Relaxed structures: C2/m In2Si2O7(010) on P-3m1 HfS2(0001)

3 cells of In2Si2O7(010) on 8 of HfS2(0001), with [101] along [11-20]; the film is strained by +3.7% and −3.8% in the plane and −0.4% along its normal. The learned potential PET-MAD placed the film on the substrate, for up to three pairs of terminations. DFT then relaxed up to 6 Å on each side of the interface, with the rest of the substrate held and the rest of the film rigid, and the same atoms of each slab alone.

The interface (32 Hf, 30 In, 105 O, 64 S and 30 Si atoms), relaxed in r2SCAN+rVV10:
261
Lattice="7.2596 0 0 0 12.5741 0 0 0 57.6" pbc="T T F"
S 1.813 1.04 7.195
S 5.443 1.04 7.195
S 3.628 4.183 7.195
S 7.258 4.183 7.195
S 1.813 7.327 7.195
S 5.443 7.327 7.195
S 3.628 10.47 7.195
S 7.258 10.47 7.195
Hf 1.81 3.13 8.631
Hf 5.439 3.13 8.631
Hf 3.624 6.273 8.631
Hf 7.254 6.273 8.631
Hf 1.81 9.417 8.631
Hf 5.439 9.417 8.631
Hf 3.624 12.56 8.631
Hf 7.254 12.56 8.631
S 3.626 2.088 10.065
S 7.256 2.088 10.065
S 1.812 5.232 10.065
S 5.441 5.232 10.065
S 3.626 8.375 10.065
S 7.256 8.375 10.065
S 1.812 11.519 10.065
S 5.441 11.519 10.065
S 1.815 1.048 13.076
S 5.445 1.048 13.076
S 0 4.191 13.076
S 3.63 4.191 13.076
S 1.815 7.335 13.076
S 5.445 7.335 13.076
S 0 10.478 13.076
S 3.63 10.478 13.076
Hf 0 0 14.512
Hf 3.63 0 14.512
Hf 1.815 3.143 14.512
Hf 5.445 3.143 14.512
Hf 0 6.287 14.512
Hf 3.63 6.287 14.512
Hf 1.815 9.431 14.512
Hf 5.445 9.431 14.512
S 0 2.096 15.948
S 3.63 2.096 15.948
S 1.815 5.239 15.948
S 5.445 5.239 15.948
S 0 8.383 15.948
S 3.63 8.383 15.948
S 1.815 11.526 15.948
S 5.445 11.526 15.948
S 1.815 1.048 18.962
S 5.445 1.048 18.962
S 0 4.191 18.962
S 3.63 4.191 18.962
S 1.815 7.335 18.962
S 5.445 7.335 18.962
S 0 10.478 18.962
S 3.63 10.478 18.962
Hf 0 0 20.397
Hf 3.63 0 20.397
Hf 1.815 3.143 20.397
Hf 5.445 3.143 20.397
Hf 0 6.287 20.397
Hf 3.63 6.287 20.397
Hf 1.815 9.431 20.397
Hf 5.445 9.431 20.397
S 0 2.096 21.833
S 3.63 2.096 21.833
S 1.815 5.239 21.833
S 5.445 5.239 21.833
S 0 8.383 21.833
S 3.63 8.383 21.833
S 1.815 11.526 21.833
S 5.445 11.526 21.833
S 1.798 7.328 24.749
S 7.231 4.183 24.818
S 5.421 7.345 24.788
S 3.634 10.497 24.805
S 7.242 10.517 24.832
S 1.812 1.028 24.908
S 5.439 1.046 24.888
S 3.625 4.17 24.855
Hf 3.588 6.317 26.241
Hf 7.251 6.321 26.212
Hf 1.806 9.402 26.181
Hf 1.764 3.18 26.288
Hf 5.46 3.156 26.285
Hf 5.432 9.421 26.273
Hf 3.645 12.524 26.291
Hf 7.237 0 26.355
S 3.616 2.105 27.704
S 7.245 2.128 27.749
S 1.782 5.278 27.682
S 5.421 5.302 27.691
S 0.007 8.375 27.656
S 3.597 8.383 27.665
S 1.828 11.451 27.725
S 5.435 11.496 27.745
O 5.502 8.246 30.25
O 4.075 0.122 30.271
In 3.589 2.111 30.346
O 3.095 4.095 30.273
O 6.556 4.307 30.309
In 5.999 6.269 30.325
O 1.68 8.546 30.255
In 1.182 10.523 30.327
O 0.622 12.488 30.306
O 2.397 6.328 31.392
O 4.779 10.463 31.384
O 7.218 2.11 31.508
Si 3.236 4.977 31.636
Si 1.516 7.653 31.622
Si 5.661 9.139 31.617
Si 3.941 11.814 31.636
Si 0.823 0.773 31.68
Si 6.354 3.447 31.681
O 0.027 6.998 31.841
O 7.149 9.796 31.839
O 2.322 1.411 31.874
O 4.855 2.807 31.874
O 4.737 5.601 31.866
O 2.44 11.192 31.869
O 4.41 0.047 32.993
O 2.769 4.171 32.996
O 6.79 4.263 33.041
O 5.202 8.345 32.989
O 1.972 8.449 32.992
O 0.385 12.529 33.039
In 3.588 2.11 33.45
In 6.012 6.313 33.442
In 1.163 10.479 33.443
In 6.008 0.01 34.366
In 1.168 4.21 34.366
In 3.588 8.397 34.359
O 5.27 2.029 34.707
O 1.906 2.19 34.706
O 0.436 6.231 34.701
O 4.326 6.381 34.705
O 2.851 10.413 34.705
O 6.74 10.562 34.7
O 2.379 0.013 36.042
O 7.218 0.758 36.039
Si 1.483 1.342 36.04
Si 5.695 2.877 36.04
O 7.217 3.469 36.039
O 4.799 4.205 36.042
O 2.378 4.949 36.039
Si 3.903 5.533 36.04
Si 0.855 7.068 36.04
O 2.377 7.66 36.039
O 7.219 8.396 36.042
O 4.798 9.14 36.039
Si 6.323 9.725 36.04
Si 3.275 11.26 36.04
O 4.797 11.851 36.039
O 5.28 2.045 37.394
O 1.9 2.177 37.391
O 0.44 6.236 37.394
O 4.32 6.368 37.391
O 2.86 10.427 37.394
O 6.74 10.559 37.391
In 6.009 0.015 37.692
In 1.169 4.206 37.692
In 3.589 8.398 37.692
In 3.589 2.112 38.681
In 6.009 6.303 38.681
In 1.169 10.495 38.681
O 4.32 0.081 38.983
O 2.859 4.143 38.98
O 6.74 4.272 38.983
O 5.279 8.334 38.98
O 1.9 8.463 38.983
O 0.439 12.525 38.98
Si 0.855 0.781 40.334
O 2.377 1.373 40.333
O 7.219 2.109 40.335
O 4.798 2.853 40.332
Si 6.323 3.438 40.334
Si 3.275 4.973 40.334
O 4.797 5.564 40.333
O 2.379 6.3 40.335
O 7.218 7.045 40.332
Si 1.483 7.629 40.334
Si 5.695 9.164 40.334
O 7.217 9.756 40.333
O 4.799 10.492 40.335
O 2.378 11.236 40.332
Si 3.903 11.82 40.334
O 4.32 0.081 41.685
O 2.86 4.14 41.687
O 6.74 4.272 41.685
O 5.28 8.332 41.687
O 1.9 8.464 41.685
O 0.44 12.523 41.687
In 3.589 2.111 41.985
In 6.009 6.302 41.985
In 1.169 10.493 41.985
In 6.009 0.016 42.974
In 1.169 4.208 42.974
In 3.589 8.399 42.974
O 5.279 2.047 43.273
O 1.9 2.176 43.276
O 0.439 6.238 43.273
O 4.32 6.368 43.276
O 2.859 10.43 43.273
O 6.74 10.559 43.276
O 2.379 0.013 44.629
O 7.218 0.758 44.626
Si 1.483 1.342 44.627
Si 5.695 2.877 44.627
O 7.217 3.469 44.626
O 4.799 4.205 44.629
O 2.378 4.949 44.626
Si 3.903 5.533 44.627
Si 0.855 7.068 44.627
O 2.377 7.66 44.626
O 7.219 8.396 44.629
O 4.798 9.14 44.626
Si 6.323 9.725 44.627
Si 3.275 11.26 44.627
O 4.797 11.851 44.626
O 5.272 2.029 45.96
O 1.904 2.189 45.961
O 0.432 6.22 45.96
O 4.324 6.381 45.961
O 2.852 10.412 45.96
O 6.744 10.572 45.961
In 6.007 0.013 46.304
In 1.167 4.205 46.304
In 3.587 8.396 46.304
In 3.589 2.112 47.213
In 6.008 6.303 47.213
In 1.169 10.495 47.213
O 4.418 0.07 47.695
O 2.758 4.152 47.694
O 6.838 4.261 47.695
O 5.178 8.343 47.694
O 1.998 8.453 47.695
O 0.338 12.535 47.694
O 2.296 1.415 48.78
O 4.877 2.81 48.78
O 4.716 5.607 48.78
O 0.037 7.002 48.78
O 7.136 9.798 48.78
O 2.457 11.193 48.78
Si 0.813 0.772 49.046
Si 6.362 3.451 49.048
Si 3.233 4.963 49.046
Si 1.523 7.642 49.048
Si 5.653 9.155 49.046
Si 3.943 11.834 49.048
O 7.215 2.11 49.313
O 2.375 6.301 49.313
O 4.795 10.492 49.313
In 3.586 2.113 50.29
In 6.006 6.304 50.29
In 1.166 10.496 50.29
O 4.058 0.16 50.416
O 3.114 4.066 50.416
O 6.478 4.351 50.416
O 5.534 8.257 50.416
O 1.639 8.542 50.416
O 0.694 12.448 50.416

The strained slab of C2/m In2Si2O7(010) alone (30 In, 105 O and 30 Si atoms), relaxed in r2SCAN+rVV10:
165
Lattice="7.2596 0 0 0 12.5741 0 0 0 33.6" pbc="T T F"
O 4.061 0.152 6.717
O 3.112 4.069 6.717
O 6.482 4.343 6.716
O 5.533 8.259 6.718
O 1.641 8.535 6.717
O 0.693 12.451 6.717
In 3.587 2.11 6.836
In 6.007 6.301 6.836
In 1.167 10.493 6.836
O 7.217 2.11 7.829
O 2.377 6.301 7.829
O 4.797 10.492 7.829
Si 0.815 0.771 8.087
Si 6.36 3.449 8.087
Si 3.234 4.963 8.087
Si 1.52 7.64 8.087
Si 5.654 9.154 8.088
Si 3.94 11.831 8.087
O 2.301 1.418 8.349
O 4.873 2.803 8.349
O 4.72 5.609 8.35
O 0.033 6.995 8.349
O 7.141 9.8 8.349
O 2.453 11.186 8.349
O 4.41 0.062 9.446
O 2.764 4.158 9.447
O 6.83 4.254 9.446
O 5.185 8.349 9.447
O 1.99 8.445 9.446
O 0.345 12.54 9.447
In 3.588 2.11 9.919
In 6.008 6.301 9.919
In 1.168 10.493 9.919
In 6.007 0.014 10.825
In 1.167 4.205 10.825
In 3.587 8.396 10.825
O 5.271 2.03 11.173
O 1.905 2.189 11.172
O 0.431 6.221 11.173
O 4.324 6.38 11.172
O 2.851 10.413 11.173
O 6.744 10.571 11.172
O 2.378 0.013 12.508
O 7.217 0.757 12.505
Si 1.482 1.341 12.507
Si 5.694 2.876 12.507
O 7.216 3.468 12.505
O 4.798 4.204 12.508
O 2.378 4.948 12.505
Si 3.902 5.533 12.507
Si 0.854 7.068 12.507
O 2.376 7.659 12.505
O 7.218 8.395 12.508
O 4.797 9.14 12.505
Si 6.322 9.724 12.507
Si 3.274 11.259 12.507
O 4.796 11.851 12.505
O 5.279 2.044 13.86
O 1.899 2.176 13.858
O 0.439 6.236 13.86
O 4.319 6.368 13.858
O 2.859 10.427 13.86
O 6.739 10.559 13.858
In 6.008 0.014 14.158
In 1.169 4.206 14.158
In 3.588 8.397 14.158
In 3.589 2.111 15.147
In 6.008 6.303 15.147
In 1.169 10.494 15.147
O 4.319 0.08 15.449
O 2.858 4.142 15.446
O 6.739 4.271 15.449
O 5.278 8.334 15.446
O 1.9 8.463 15.449
O 0.438 12.525 15.446
Si 0.854 0.781 16.8
O 2.376 1.372 16.799
O 7.218 2.108 16.802
O 4.797 2.853 16.799
Si 6.322 3.437 16.8
Si 3.274 4.972 16.8
O 4.796 5.564 16.799
O 2.378 6.3 16.802
O 7.217 7.044 16.799
Si 1.482 7.628 16.8
Si 5.694 9.163 16.8
O 7.216 9.755 16.799
O 4.798 10.491 16.802
O 2.378 11.236 16.799
Si 3.902 11.82 16.8
O 4.319 0.081 18.151
O 2.859 4.14 18.154
O 6.739 4.272 18.151
O 5.279 8.331 18.154
O 1.899 8.463 18.151
O 0.439 12.523 18.154
In 3.588 2.11 18.451
In 6.008 6.301 18.451
In 1.169 10.493 18.451
In 6.008 0.016 19.441
In 1.169 4.207 19.441
In 3.589 8.398 19.441
O 5.278 2.046 19.739
O 1.9 2.176 19.743
O 0.438 6.238 19.739
O 4.319 6.367 19.743
O 2.858 10.429 19.739
O 6.739 10.559 19.743
O 2.378 0.013 21.095
O 7.217 0.757 21.092
Si 1.482 1.341 21.093
Si 5.694 2.876 21.094
O 7.216 3.468 21.092
O 4.798 4.204 21.095
O 2.378 4.948 21.092
Si 3.902 5.533 21.093
Si 0.854 7.068 21.094
O 2.376 7.659 21.092
O 7.218 8.395 21.095
O 4.797 9.14 21.092
Si 6.322 9.724 21.093
Si 3.274 11.259 21.094
O 4.796 11.851 21.092
O 5.271 2.028 22.426
O 1.904 2.189 22.427
O 0.432 6.22 22.426
O 4.324 6.38 22.427
O 2.852 10.411 22.426
O 6.744 10.572 22.427
In 6.006 0.013 22.771
In 1.167 4.204 22.771
In 3.586 8.396 22.771
In 3.588 2.111 23.679
In 6.008 6.303 23.679
In 1.168 10.494 23.679
O 4.417 0.069 24.161
O 2.758 4.151 24.161
O 6.837 4.261 24.161
O 5.177 8.343 24.161
O 1.997 8.452 24.161
O 0.338 12.534 24.161
O 2.296 1.415 25.246
O 4.876 2.81 25.247
O 4.716 5.606 25.246
O 0.037 7.001 25.247
O 7.136 9.797 25.246
O 2.457 11.193 25.247
Si 0.813 0.771 25.512
Si 6.362 3.45 25.515
Si 3.233 4.963 25.512
Si 1.522 7.641 25.515
Si 5.653 9.154 25.512
Si 3.942 11.833 25.515
O 7.214 2.109 25.779
O 2.375 6.3 25.779
O 4.794 10.492 25.779
In 3.585 2.112 26.756
In 6.005 6.304 26.756
In 1.166 10.495 26.756
O 4.058 0.159 26.883
O 3.114 4.065 26.882
O 6.478 4.35 26.883
O 5.534 8.257 26.882
O 1.638 8.542 26.883
O 0.694 12.448 26.882
